Relaxed point defects in Be2GeSiN4 (I-4)

Each is one defect in a periodic cell, named by the atoms that it adds and removes. Nearby atoms may have rearranged, and its site needn't be the most stable one. Unless it was free, the lattice is the bulk crystal's, which may come from another functional.

Si in place of one Be atom (Be23Ge12N48Si13, charge +1, atomic moments summing to 0.4 μB), loosely relaxed in r2SCAN:
96
Lattice="-6.1724 -6.1724 -4.1333 6.1724 -6.1724 -4.1333 4.1149 -4.1149 8.2666" pbc="T T T"
Be 0.031 -10.244 -6.14
N 1.083 -11.278 -5.209
N -1.08 -9.291 -5.209
N 3.022 -9.283 -5.222
Ge -4.092 -8.247 -4.17
Be 2.051 -10.282 -4.128
Ge 4.074 -8.273 -4.105
Ge -0.005 -8.221 -4.131
N -1.07 -11.251 -3.063
N 3.05 -11.245 -3.071
N 1.055 -9.311 -3.06
N -5.193 -7.085 -3.122
N -1.068 -7.139 -3.06
N 3.052 -7.136 -3.057
N -3.04 -5.195 -3.054
N 1.052 -5.2 -3.059
N 5.172 -9.318 -3.05
N 5.168 -5.206 -2.98
Be 2.043 -12.312 -2.075
Si -0.008 -10.281 -2.07
Si 4.105 -10.296 -2.059
Be -2.06 -8.223 -2.07
Be 2.037 -8.235 -2.056
Si -0.006 -6.17 -2.067
Si -4.099 -6.14 -2.057
Be -2.043 -4.114 -2.057
Be 2.073 -4.13 -2.092
Be 6.129 -8.259 -2.037
Si 4.079 -6.197 -2.014
N 3.142 -13.254 -1.091
N 0.959 -11.341 -1.081
N 5.093 -11.343 -1.077
N -0.978 -9.219 -1.084
N 3.135 -9.226 -1.081
N -3.16 -7.227 -1.092
N 0.96 -7.232 -1.075
N 5.085 -7.247 -1.069
N -0.977 -5.112 -1.072
N 3.129 -5.113 -1.066
N 0.978 -3.127 -1.085
Si 4.038 -16.36 -0.066
Ge 2.089 -14.422 -0.09
Be 4.113 -12.314 -0.008
Ge -2.06 -10.279 -0.013
Ge 2.055 -10.291 -0.009
Ge 6.166 -10.275 -0.004
Be -0.014 -8.231 -0.001
Be 4.1 -8.241 0.005
Be 8.214 -8.219 -0.016
Ge -2.064 -6.176 0.003
Ge 2.037 -6.173 0.008
Ge 6.165 -6.169 0.004
Be -0.004 -4.123 -0.002
Be 4.115 -4.115 -0.002
N 1.025 -13.351 1.047
N 5.115 -13.313 1.075
N 3.12 -11.367 1.073
N 7.233 -11.36 1.074
N -3.132 -9.201 1.054
N 0.993 -9.204 1.071
N 5.096 -9.198 1.066
N -1.019 -7.273 1.085
N 3.11 -7.257 1.071
N 7.223 -7.254 1.073
N 0.985 -5.08 1.076
N 3.104 -3.129 1.076
Si 2.07 -12.366 2.038
Be 0.06 -10.31 2.027
Be 8.192 -10.23 2.041
Si 6.166 -12.322 2.066
Be 4.108 -10.283 2.062
Si -2.121 -8.216 2.079
Si 2.057 -8.231 2.057
Si 6.145 -8.22 2.057
Be -0.013 -6.166 2.063
Be 4.105 -6.165 2.062
Si 2.046 -4.109 2.064
N 1.096 -11.296 3.035
N 7.095 -9.295 3.039
N 1.094 -7.147 3.04
N 1.072 -3.036 3.041
N 5.192 -11.28 3.058
N -1.034 -9.259 3.066
N 3.021 -9.287 3.053
N 5.187 -7.156 3.051
N 3.022 -5.164 3.051
Be 2.068 -10.289 4.12
Be 6.15 -10.277 4.126
Ge 4.116 -8.234 4.12
Be 6.182 -6.183 4.115
Be 2.065 -6.149 4.122
Ge 0.067 -8.179 4.155
N 3.051 -7.142 5.202
N 5.173 -5.194 5.214
Si 4.136 -6.21 6.17
N 3.144 -5.151 7.204

Si in place of one Be atom (Be23Ge12N48Si13, charge +2), loosely relaxed in HSE06:
96
Lattice="-6.1724 -6.1724 -4.1333 6.1724 -6.1724 -4.1333 4.1149 -4.1149 8.2666" pbc="T T T"
Be 0.032 -10.246 -6.168
N 1.08 -11.287 -5.218
N -1.075 -9.294 -5.217
N 3.032 -9.287 -5.222
Ge -4.063 -8.277 -4.168
Be -2.044 -10.295 -4.134
Be 2.054 -10.288 -4.126
Ge 4.071 -8.276 -4.101
Ge 0.003 -8.228 -4.13
N -1.059 -11.26 -3.064
N 3.059 -11.261 -3.064
N 1.059 -9.318 -3.063
N 5.173 -9.32 -3.053
N -5.152 -7.128 -3.089
N -1.059 -7.147 -3.062
N 3.048 -7.145 -3.065
N -3.047 -5.198 -3.064
N 1.057 -5.2 -3.061
N 5.156 -5.215 -3.088
Be 2.047 -12.329 -2.08
Si 0 -10.289 -2.07
Si 4.109 -10.299 -2.057
Be -2.043 -8.23 -2.069
Be 2.041 -8.241 -2.057
Si 0.002 -6.177 -2.07
Be -2.038 -4.116 -2.062
Be 2.057 -4.133 -2.079
Be 6.143 -8.271 -2.034
Si 4.076 -6.203 -2.038
Si -4.074 -6.144 -2.037
N 3.143 -13.336 -1.075
N 5.094 -11.35 -1.076
N 0.973 -11.347 -1.077
N -0.971 -9.228 -1.078
N 3.14 -9.23 -1.078
N -3.14 -7.234 -1.08
N 0.972 -7.232 -1.076
N 5.095 -7.23 -1.087
N -0.969 -5.115 -1.077
N 3.143 -5.113 -1.079
N 0.976 -3.124 -1.075
Be -0.001 -12.341 -0.016
Be 4.119 -12.331 -0.001
Ge -2.055 -10.285 -0.015
Ge 2.057 -10.287 -0.007
Ge 6.168 -10.284 -0.004
Be 0.003 -8.235 -0.008
Be 4.107 -8.237 0.002
Be 8.22 -8.226 -0.007
Ge -2.052 -6.168 -0.004
Ge 2.052 -6.179 0.002
Ge 6.17 -6.172 0.005
Be 0.001 -4.128 0.002
N 1.001 -13.318 1.082
N 5.12 -13.311 1.078
N 3.119 -11.371 1.067
N 7.238 -11.364 1.075
N -3.115 -9.209 1.076
N 0.994 -9.209 1.079
N 5.11 -9.204 1.068
N -0.996 -7.259 1.074
N 3.117 -7.257 1.069
N 7.23 -7.257 1.069
N 1.001 -5.087 1.071
N 3.12 -3.145 1.081
Be 0.043 -10.315 2.027
Be 8.19 -10.255 2.028
Si -2.087 -8.191 2.03
Si 2.077 -12.343 2.059
Si 6.172 -12.324 2.07
Be 4.113 -10.285 2.062
Si 2.066 -8.234 2.056
Si 6.157 -8.223 2.051
Be 0.003 -6.164 2.062
Be 4.115 -6.173 2.061
Si 2.055 -4.121 2.068
N 1.092 -11.289 3.05
N 7.139 -9.286 3.045
N 1.089 -7.168 3.045
N 1.08 -3.051 3.049
N 5.197 -11.282 3.059
N -1.099 -9.269 3.081
N 3.029 -9.288 3.056
N 5.199 -7.17 3.057
N 3.03 -5.172 3.057
Si -2.057 -10.286 4.129
Be 2.074 -10.29 4.127
Be 6.158 -10.283 4.128
Ge 4.119 -8.236 4.122
Ge 8.182 -8.187 4.094
Be 2.066 -6.161 4.127
Ge 0.05 -8.181 4.16
N 3.056 -7.145 5.207
N 5.174 -5.192 5.21
Si 4.146 -6.211 6.163
N 3.16 -5.133 7.214

Si in place of one Be atom (Be23Ge12N48Si13), relaxed in HSE06:
96
Lattice="-6.1724 -6.1724 -4.1333 6.1724 -6.1724 -4.1333 4.1149 -4.1149 8.2666" pbc="T T T"
Be 0.016 -10.27 -6.121
N 1.099 -11.284 -5.188
N -1.082 -9.287 -5.196
N 3.022 -9.278 -5.223
Ge -4.111 -8.226 -4.164
Be 2.057 -10.279 -4.132
Ge 4.076 -8.265 -4.109
Ge -0.01 -8.222 -4.131
N -1.067 -11.251 -3.063
N 3.057 -11.229 -3.086
N 1.052 -9.305 -3.059
N 5.172 -9.31 -3.058
N -5.211 -7.072 -3.132
N -1.066 -7.14 -3.058
N 3.062 -7.132 -3.052
N -3.041 -5.196 -3.052
N 1.046 -5.202 -3.059
N 5.196 -5.21 -2.847
Be 2.047 -12.294 -2.076
Si -0.01 -10.276 -2.069
Si 4.111 -10.291 -2.065
Be -2.068 -8.221 -2.068
Be 2.04 -8.233 -2.057
Be 6.142 -8.231 -2.059
Si -0.009 -6.169 -2.064
Si -4.113 -6.148 -2.065
Be -2.047 -4.118 -2.057
Be 2.098 -4.13 -2.11
Si 4.087 -6.198 -1.986
N 3.139 -13.167 -1.118
N 0.956 -11.331 -1.082
N 5.104 -11.327 -1.079
N -0.983 -9.22 -1.081
N 3.133 -9.231 -1.083
N -3.158 -7.224 -1.091
N 0.959 -7.23 -1.07
N -0.979 -5.117 -1.066
N 0.985 -3.125 -1.089
N 5.081 -7.266 -1.043
N 3.118 -5.119 -1.048
Ge 2.198 -14.506 -0.173
Si 3.941 -16.241 -0.125
Be 4.108 -12.301 -0.02
Ge -2.059 -10.278 -0.008
Ge 2.058 -10.297 -0.009
Ge 6.169 -10.267 -0.004
Be -0.024 -8.229 0.012
Be 4.102 -8.247 0.007
Be 8.217 -8.22 -0.014
Ge -2.064 -6.186 0.013
Ge 2.029 -6.173 0.014
Ge 6.166 -6.173 0.005
Be -0.003 -4.119 -0.005
Be 4.107 -4.111 0.001
N 1.061 -13.389 1.012
N -3.135 -9.203 1.04
N 5.113 -13.322 1.068
N 3.119 -11.364 1.077
N 7.224 -11.365 1.064
N 1.005 -9.205 1.063
N 5.09 -9.203 1.062
N -1.032 -7.284 1.096
N 3.105 -7.254 1.071
N 7.219 -7.253 1.077
N 0.983 -5.081 1.08
N 3.095 -3.123 1.072
Si 2.065 -12.393 2.02
Be 0.065 -10.304 2.037
Si 6.16 -12.327 2.059
Be 4.105 -10.289 2.061
Be 8.196 -10.231 2.055
Si -2.155 -8.238 2.137
Si 2.058 -8.232 2.057
Si 6.139 -8.223 2.059
Be -0.023 -6.173 2.063
Be 4.104 -6.163 2.063
Si 2.044 -4.104 2.063
N 1.102 -11.311 3.031
N -0.965 -9.271 3.048
N 7.053 -9.304 3.03
N 5.178 -7.156 3.049
N 1.1 -7.149 3.043
N 1.072 -3.033 3.041
N 5.185 -11.29 3.058
N 3.023 -9.286 3.055
N 3.025 -5.159 3.05
Be 2.064 -10.297 4.118
Be 6.151 -10.272 4.124
Ge 4.117 -8.235 4.12
Be 6.206 -6.208 4.118
Be 2.062 -6.15 4.121
Ge 0.073 -8.182 4.154
N 3.053 -7.148 5.198
N 5.175 -5.198 5.211
Si 4.137 -6.212 6.17
N 3.133 -5.169 7.19

Si in place of one Be atom (Be23Ge12N48Si13, charge +1, atomic moments summing to 0.4 μB), relaxed in HSE06:
96
Lattice="-6.1724 -6.1724 -4.1333 6.1724 -6.1724 -4.1333 4.1149 -4.1149 8.2666" pbc="T T T"
Be 0.027 -10.249 -6.142
N 1.083 -11.283 -5.208
N -1.08 -9.288 -5.209
N 3.023 -9.283 -5.222
Ge -4.09 -8.249 -4.166
Be 2.051 -10.283 -4.128
Ge 4.071 -8.273 -4.107
Ge -0.005 -8.222 -4.13
N -1.065 -11.253 -3.064
N 3.053 -11.248 -3.072
N 1.054 -9.31 -3.062
N 5.169 -9.315 -3.053
N -5.191 -7.086 -3.124
N -1.065 -7.141 -3.061
N 3.054 -7.137 -3.059
N -3.047 -5.193 -3.057
N 1.049 -5.198 -3.06
N 5.165 -5.202 -2.982
Be 2.044 -12.313 -2.073
Si -0.008 -10.28 -2.07
Si 4.107 -10.296 -2.061
Be -2.059 -8.222 -2.069
Be 2.038 -8.235 -2.057
Si -0.006 -6.17 -2.066
Si -4.098 -6.144 -2.055
Be -2.046 -4.115 -2.06
Be 2.071 -4.129 -2.091
Be 6.132 -8.258 -2.041
Si 4.078 -6.197 -2.014
N 3.14 -13.259 -1.088
N 0.96 -11.338 -1.08
N 5.094 -11.34 -1.076
N -0.979 -9.221 -1.081
N 3.135 -9.229 -1.081
N -3.156 -7.226 -1.087
N 0.964 -7.229 -1.074
N 5.087 -7.244 -1.07
N -0.977 -5.112 -1.073
N 3.129 -5.113 -1.065
N 0.978 -3.122 -1.083
Si 4.036 -16.362 -0.066
Ge 2.083 -14.419 -0.089
Be 4.113 -12.315 -0.008
Ge -2.06 -10.279 -0.013
Ge 2.054 -10.29 -0.009
Ge 6.166 -10.276 -0.005
Be -0.013 -8.229 -0.001
Be 4.102 -8.24 0.003
Be 8.215 -8.221 -0.014
Ge -2.061 -6.174 0.001
Ge 2.038 -6.173 0.006
Ge 6.165 -6.17 0.004
Be -0.003 -4.123 -0.002
Be 4.116 -4.115 -0.001
N 1.025 -13.348 1.05
N 5.116 -13.315 1.076
N 3.116 -11.366 1.072
N 7.23 -11.358 1.073
N -3.128 -9.202 1.056
N 0.996 -9.204 1.071
N 5.098 -9.2 1.064
N -1.02 -7.269 1.083
N 3.109 -7.254 1.068
N 7.223 -7.253 1.074
N 0.989 -5.081 1.074
N 3.105 -3.129 1.076
Si 2.068 -12.363 2.041
Be 0.057 -10.307 2.028
Be 8.194 -10.232 2.044
Si 6.167 -12.323 2.066
Be 4.107 -10.284 2.062
Si -2.118 -8.214 2.078
Si 2.059 -8.229 2.056
Si 6.145 -8.221 2.056
Be -0.013 -6.165 2.063
Be 4.106 -6.165 2.062
Si 2.046 -4.109 2.064
N 1.092 -11.296 3.039
N 7.096 -9.293 3.041
N 1.093 -7.149 3.04
N 1.071 -3.039 3.043
N 5.19 -11.283 3.058
N -1.033 -9.26 3.069
N 3.022 -9.285 3.054
N 5.186 -7.159 3.052
N 3.025 -5.162 3.052
Be 2.067 -10.289 4.122
Be 6.15 -10.277 4.126
Ge 4.115 -8.234 4.12
Be 6.181 -6.182 4.116
Be 2.063 -6.149 4.121
Ge 0.065 -8.174 4.154
N 3.05 -7.145 5.198
N 5.17 -5.191 5.214
Si 4.135 -6.213 6.166
N 3.144 -5.156 7.203

Ge in place of one Be atom (Be23Ge13N48Si12, charge +2), loosely relaxed in r2SCAN:
96
Lattice="-6.1724 -6.1724 -4.1333 6.1724 -6.1724 -4.1333 4.1149 -4.1149 8.2666" pbc="T T T"
Ge 0.002 -10.287 -6.204
N 1.12 -11.336 -5.167
N 3.025 -9.287 -5.209
N -1.119 -9.237 -5.169
Be 2.098 -10.269 -4.088
Ge 0.028 -8.17 -4.08
Ge 4.13 -8.234 -4.131
Be 2.053 -6.164 -4.129
N -1.062 -11.255 -3.064
N 3.059 -11.258 -3.056
N 1.058 -9.32 -3.064
N 5.181 -9.314 -3.056
N 3.044 -7.154 -3.068
N -5.173 -7.138 -3.061
N -3.051 -5.198 -3.052
N 1.061 -5.201 -3.059
N 5.123 -5.233 -3.106
N -1.068 -7.128 -3.046
Be 2.057 -12.333 -2.072
Si -0.004 -10.288 -2.063
Si 4.12 -10.283 -2.069
Be -2.05 -8.239 -2.058
Be 2.055 -8.232 -2.058
Be 6.178 -8.238 -2.071
Si -4.066 -6.224 -2.088
Si 0.002 -6.156 -2.054
Be -2.045 -4.11 -2.064
Be 2.046 -4.117 -2.066
Si 4.063 -6.215 -2.047
N 3.147 -13.339 -1.077
N 0.97 -11.35 -1.084
N 5.091 -11.344 -1.081
N -0.969 -9.227 -1.08
N 3.143 -9.225 -1.084
N -3.131 -7.242 -1.066
N 0.972 -7.228 -1.079
N 5.088 -7.234 -1.087
N -0.974 -5.104 -1.072
N 3.146 -5.113 -1.076
N 0.971 -3.12 -1.081
Be 4.1 -12.302 -0.051
Ge -2.057 -10.286 -0.004
Ge 2.051 -10.277 -0.015
Ge 6.175 -10.278 -0.01
Be 0.001 -8.229 -0.003
Be 4.104 -8.242 -0.002
Ge -2.045 -6.17 0.005
Ge 2.047 -6.174 0.01
Be 0.002 -4.114 0.001
Be 4.072 -4.133 0.046
Ge 2.051 -2.069 -0.008
Ge 6.141 -6.23 0.052
N 5.164 -13.281 1.027
N 0.993 -13.316 1.078
N 3.113 -11.377 1.067
N 7.245 -11.362 1.064
N -3.114 -9.2 1.078
N 0.999 -9.202 1.073
N 5.105 -9.206 1.067
N -0.992 -7.257 1.078
N 3.127 -7.258 1.066
N 7.237 -7.276 1.087
N 0.996 -5.082 1.076
N 3.115 -3.14 1.077
Si 2.012 -12.292 2.04
Be -0.006 -10.287 2.049
Si 2.074 -8.232 2.049
Si 6.226 -12.298 2.082
Be 4.108 -10.279 2.056
Be 8.245 -10.283 2.054
Si -2.054 -8.227 2.055
Si 6.154 -8.244 2.065
Be 0.004 -6.167 2.057
Be 4.103 -6.175 2.074
Si 2.055 -4.116 2.069
N 5.198 -11.283 3.046
N 7.133 -9.304 3.048
N 1.105 -7.162 3.04
N 1.076 -11.273 3.062
N -1.088 -9.287 3.059
N 3.03 -9.293 3.052
N 5.199 -7.174 3.053
N 3.032 -5.173 3.053
N 1.088 -3.048 3.053
Be 2.068 -10.284 4.126
Ge 0.062 -8.256 4.074
Ge 4.112 -8.231 4.132
Ge 8.173 -8.196 4.075
Be 2.074 -6.168 4.124
Be 6.155 -6.163 4.12
Be 2.063 -2.07 4.135
N 3.052 -7.145 5.206
N 5.175 -5.2 5.204
Si 4.117 -6.178 6.189
N 3.145 -5.116 7.183
Be 4.134 -4.153 8.216

Ge in place of one Be atom (Be23Ge13N48Si12), loosely relaxed in r2SCAN:
96
Lattice="-6.1724 -6.1724 -4.1333 6.1724 -6.1724 -4.1333 4.1149 -4.1149 8.2666" pbc="T T T"
N -0.977 -11.321 -7.142
Ge 0.154 -10.031 -5.948
N 3.046 -9.286 -5.202
N 1.18 -11.445 -5.12
N -1.435 -9.204 -5.123
Ge 0.081 -8.313 -4.238
Be 2.084 -10.278 -4.088
Ge 4.124 -8.217 -4.132
Be -2.04 -6.191 -4.144
N -1.062 -11.25 -3.07
N 5.18 -9.307 -3.062
N -1.027 -7.185 -3.106
N -5.175 -7.149 -3.057
N 3.067 -7.126 -3.056
N -3.055 -5.206 -3.052
N 1.052 -5.194 -3.054
N 3.075 -11.264 -3.047
N 1.091 -9.32 -2.991
Be 2.056 -12.342 -2.065
Si 0.005 -10.282 -2.064
Si 4.126 -10.274 -2.071
Be -2.024 -8.248 -2.089
Be 2.055 -8.227 -2.051
Be 6.172 -8.232 -2.066
Si -4.066 -6.244 -2.077
Si -0.01 -6.199 -2.098
Be -2.053 -4.112 -2.061
Be 2.033 -4.114 -2.071
Si 4.103 -6.166 -2.043
N 3.138 -13.329 -1.083
N 0.965 -11.359 -1.08
N 5.093 -11.325 -1.086
N -0.975 -9.238 -1.077
N 3.153 -9.225 -1.074
N -3.097 -7.272 -1.081
N 0.959 -7.237 -1.08
N 5.083 -7.234 -1.078
N -0.97 -5.124 -1.09
N 3.11 -5.126 -1.071
N 0.962 -3.114 -1.081
Be 4.105 -12.308 -0.068
Ge 2.049 -14.362 0.008
Ge 2.05 -10.285 -0.016
Ge 6.172 -10.29 0.021
Be -0.006 -8.233 -0.011
Be 4.112 -8.233 -0.004
Ge -2.046 -6.177 -0.003
Ge 2.029 -6.181 0
Ge 6.156 -6.237 0.049
Be -0.007 -4.117 -0.012
Be 4.008 -4.12 0.044
Ge 2.054 -2.061 -0.011
N 5.191 -13.238 0.89
N 3.09 -11.385 1.08
N 7.238 -11.369 1.097
N -3.122 -9.199 1.079
N 0.996 -9.194 1.062
N 5.108 -9.191 1.076
N -0.995 -7.26 1.081
N 3.122 -7.255 1.058
N 7.239 -7.285 1.103
N 0.981 -5.086 1.078
N 3.075 -3.142 1.108
Si 1.927 -12.277 2.046
Si 2.072 -8.23 2.043
Si 6.149 -12.33 2.107
Be -0.039 -10.262 2.05
Be 4.109 -10.268 2.075
Be 8.234 -10.28 2.075
Si -2.067 -8.221 2.062
Si 6.169 -8.247 2.087
Be -0.002 -6.168 2.065
Be 4.098 -6.172 2.063
Si 2.029 -4.115 2.081
N 1.009 -11.205 3.046
N 5.214 -11.175 3.043
N -1.103 -9.284 3.05
N 1.116 -7.166 3.028
N 5.181 -7.173 3.045
N 3.02 -9.285 3.05
N 7.164 -9.28 3.082
N 3.014 -5.175 3.055
N 1.071 -3.052 3.072
Be -2.039 -10.279 4.137
Be 6.174 -10.256 4.139
Ge 0.054 -8.257 4.067
Ge 4.104 -8.232 4.135
Be 2.055 -6.168 4.14
Be 6.14 -6.171 4.106
Ge 4.099 -4.11 4.124
Be 2.065 -2.07 4.137
N 3.048 -7.139 5.212
N 7.111 -7.127 5.176
N 5.157 -5.195 5.196
Si 4.108 -6.164 6.198
N 3.152 -5.092 7.201

Ge in place of one Be atom (Be23Ge13N48Si12, charge +1, atomic moments summing to 0.6 μB), loosely relaxed in r2SCAN:
96
Lattice="-6.1724 -6.1724 -4.1333 6.1724 -6.1724 -4.1333 4.1149 -4.1149 8.2666" pbc="T T T"
N -0.988 -11.342 -7.171
Ge 0.102 -10.144 -6.058
N 3.041 -9.289 -5.207
N 1.162 -11.419 -5.138
N -1.289 -9.209 -5.137
Ge 0.047 -8.239 -4.157
Be 2.09 -10.275 -4.098
Ge 4.13 -8.226 -4.133
N -1.062 -11.259 -3.071
N 3.067 -11.262 -3.056
N 5.183 -9.311 -3.062
N -1.044 -7.157 -3.078
N -5.172 -7.148 -3.061
N 3.064 -7.135 -3.062
N -3.052 -5.206 -3.055
N 1.058 -5.201 -3.059
N 1.073 -9.322 -3.037
Be 2.058 -12.341 -2.072
Si 0 -10.29 -2.071
Si 4.123 -10.279 -2.076
Be -2.034 -8.247 -2.075
Be 2.059 -8.228 -2.059
Be 6.176 -8.239 -2.069
Si -4.061 -6.244 -2.084
Si -0.003 -6.178 -2.077
Be -2.047 -4.115 -2.064
Be 2.04 -4.117 -2.07
Si 4.095 -6.184 -2.046
N 3.143 -13.337 -1.085
N 0.968 -11.357 -1.088
N 5.093 -11.333 -1.09
N -0.969 -9.237 -1.083
N 3.148 -9.227 -1.084
N -3.107 -7.266 -1.075
N 0.969 -7.234 -1.083
N 5.086 -7.239 -1.083
N -0.969 -5.116 -1.082
N 3.13 -5.119 -1.075
N 0.967 -3.118 -1.084
Be 4.102 -12.304 -0.071
Ge 2.035 -14.369 -0.019
Ge 2.05 -10.283 -0.021
Ge 6.175 -10.29 0.005
Be -0.001 -8.233 -0.011
Be 4.109 -8.241 -0.006
Ge -2.045 -6.176 -0.001
Ge 2.042 -6.178 0.003
Be -0.001 -4.117 -0.008
Be 4.04 -4.129 0.045
Ge 2.051 -2.067 -0.009
Ge 6.153 -6.242 0.051
N 5.185 -13.254 0.928
N 0.967 -13.309 1.06
N 3.101 -11.381 1.067
N 7.241 -11.371 1.084
N -3.116 -9.204 1.077
N 0.999 -9.2 1.063
N 5.109 -9.202 1.072
N -0.991 -7.261 1.076
N 3.126 -7.26 1.058
N 7.24 -7.288 1.097
N 0.991 -5.085 1.074
N 3.096 -3.143 1.09
Si 1.967 -12.28 2.038
Be -0.022 -10.276 2.046
Si 2.076 -8.234 2.042
Si 6.183 -12.327 2.09
Be 4.109 -10.277 2.062
Be 8.241 -10.285 2.066
Si 6.165 -8.251 2.078
Si -2.058 -8.227 2.054
Be 0.003 -6.169 2.058
Be 4.101 -6.177 2.068
Si 2.043 -4.118 2.073
N 5.204 -11.236 3.041
N -1.093 -9.289 3.049
N 3.027 -9.293 3.049
N 1.116 -7.165 3.028
N 5.191 -7.177 3.048
N 1.04 -11.239 3.052
N 7.154 -9.295 3.07
N 3.024 -5.176 3.052
N 1.081 -3.054 3.062
Be -2.034 -10.298 4.113
Be 2.071 -10.295 4.121
Be 6.175 -10.27 4.138
Ge 0.063 -8.259 4.062
Ge 4.109 -8.233 4.133
Be 2.065 -6.17 4.131
Be 6.149 -6.17 4.11
Ge 4.109 -4.114 4.125
Be 2.067 -2.075 4.135
N 3.051 -7.144 5.208
N 5.168 -5.2 5.197
Si 4.114 -6.171 6.191
N 3.154 -5.102 7.194

Ge in place of one Be atom (Be23Ge13N48Si12, charge +2), loosely relaxed in HSE06:
96
Lattice="-6.1724 -6.1724 -4.1333 6.1724 -6.1724 -4.1333 4.1149 -4.1149 8.2666" pbc="T T T"
Ge 0.001 -10.285 -6.202
N 1.119 -11.347 -5.164
N 3.026 -9.287 -5.208
N -1.119 -9.224 -5.166
Be 2.099 -10.27 -4.087
Ge 0.031 -8.167 -4.076
Ge 4.129 -8.236 -4.134
N -1.059 -11.255 -3.065
N 3.062 -11.261 -3.057
N 1.056 -9.319 -3.065
N 5.178 -9.312 -3.059
N 3.047 -7.157 -3.073
N -5.172 -7.14 -3.064
N -3.055 -5.196 -3.052
N 1.057 -5.199 -3.06
N 5.112 -5.232 -3.106
N -1.067 -7.127 -3.046
Be 2.058 -12.335 -2.071
Si -0.003 -10.287 -2.06
Si 4.121 -10.282 -2.069
Be -2.051 -8.238 -2.057
Be 2.056 -8.233 -2.058
Be 6.177 -8.24 -2.071
Si -4.064 -6.229 -2.09
Si 0.003 -6.156 -2.052
Be -2.044 -4.11 -2.065
Be 2.045 -4.118 -2.066
Si 4.056 -6.218 -2.044
N 3.147 -13.344 -1.075
N 0.973 -11.348 -1.083
N 5.091 -11.343 -1.08
N -0.972 -9.228 -1.078
N 3.142 -9.228 -1.081
N -3.129 -7.238 -1.062
N 0.974 -7.228 -1.079
N 5.089 -7.232 -1.087
N -0.975 -5.105 -1.071
N 3.144 -5.113 -1.071
N 0.972 -3.117 -1.082
Be 4.1 -12.304 -0.052
Ge -2.055 -10.287 -0.004
Ge 2.048 -10.277 -0.015
Ge 6.174 -10.277 -0.013
Be 0.001 -8.229 -0.002
Be 4.103 -8.241 -0.001
Ge -2.042 -6.171 0.006
Ge 2.046 -6.175 0.007
Be 0.003 -4.114 0
Be 4.074 -4.132 0.047
Ge 2.05 -2.071 -0.005
Ge 6.138 -6.235 0.057
N 5.178 -13.283 1.025
N 0.995 -13.317 1.078
N 3.112 -11.374 1.062
N 7.242 -11.36 1.057
N -3.112 -9.206 1.076
N 1.001 -9.203 1.073
N 5.107 -9.208 1.065
N -0.993 -7.256 1.078
N 3.122 -7.255 1.066
N 7.237 -7.275 1.087
N 1 -5.083 1.074
N 3.114 -3.138 1.076
Si 2.009 -12.286 2.037
Be -0.005 -10.286 2.05
Si 6.23 -12.294 2.085
Be 4.108 -10.278 2.056
Be 8.243 -10.285 2.054
Si -2.055 -8.229 2.053
Si 2.073 -8.233 2.05
Si 6.152 -8.242 2.064
Be 0.004 -6.165 2.055
Be 4.104 -6.175 2.073
Si 2.056 -4.115 2.069
N 5.196 -11.285 3.047
N 7.132 -9.302 3.047
N 1.105 -7.161 3.04
N 1.073 -11.276 3.068
N -1.088 -9.286 3.059
N 3.032 -9.291 3.054
N 5.198 -7.174 3.055
N 3.035 -5.17 3.053
N 1.087 -3.05 3.055
Be 2.068 -10.282 4.127
Be 6.167 -10.278 4.138
Ge 0.067 -8.259 4.068
Ge 4.112 -8.229 4.131
Ge 8.167 -8.195 4.072
Be 2.076 -6.168 4.123
Be 6.155 -6.162 4.121
Be 2.064 -2.072 4.136
N 3.055 -7.147 5.204
N 5.174 -5.199 5.205
Si 4.117 -6.178 6.188
N 3.144 -5.118 7.185
Be 4.133 -4.153 8.215
